Relaxed structures from a DFT study of gaseous W(CO)2(NO); name: dicarbonyl(nitrosyl)tungsten

They can include metastable forms and fragments. An ion may have rearranged or come apart. Learned potentials proposed many of the starting structures.

The neutral form of W(CO)2(NO) (2 C, 1 N, 3 O and 1 W atoms, doublet), relaxed in ωB97X-D3(BJ):
7
pbc="F F F"
W -1.106 0.001 -0.527
C 0.563 -0.818 -1.096
O 1.562 -1.302 -1.392
C 0.035 1.559 -0.267
O 0.749 2.425 -0.005
N -1.029 -0.738 1.103
O -0.775 -1.127 2.185

The cation of W(CO)2(NO) (2 C, 1 N, 3 O and 1 W atoms, charge +1, singlet), relaxed in ωB97X-D3(BJ):
7
pbc="F F F"
W -1.101 0.348 -0.55
C 0.298 -0.839 -1.293
O 1.113 -1.522 -1.681
C 0.35 1.526 0.1
O 1.194 2.17 0.492
N -0.977 -0.552 0.974
O -0.878 -1.132 1.957

The anion of W(CO)2(NO) (2 C, 1 N, 3 O and 1 W atoms, charge -1, singlet), relaxed in ωB97X-D3(BJ):
7
pbc="F F F"
W -1.064 -0.036 -0.344
C 0.456 -0.817 -1.282
O 1.426 -1.315 -1.717
C 0.271 1.361 -0.311
O 1.1 2.185 -0.248
N -1.212 -0.513 1.381
O -0.978 -0.865 2.52
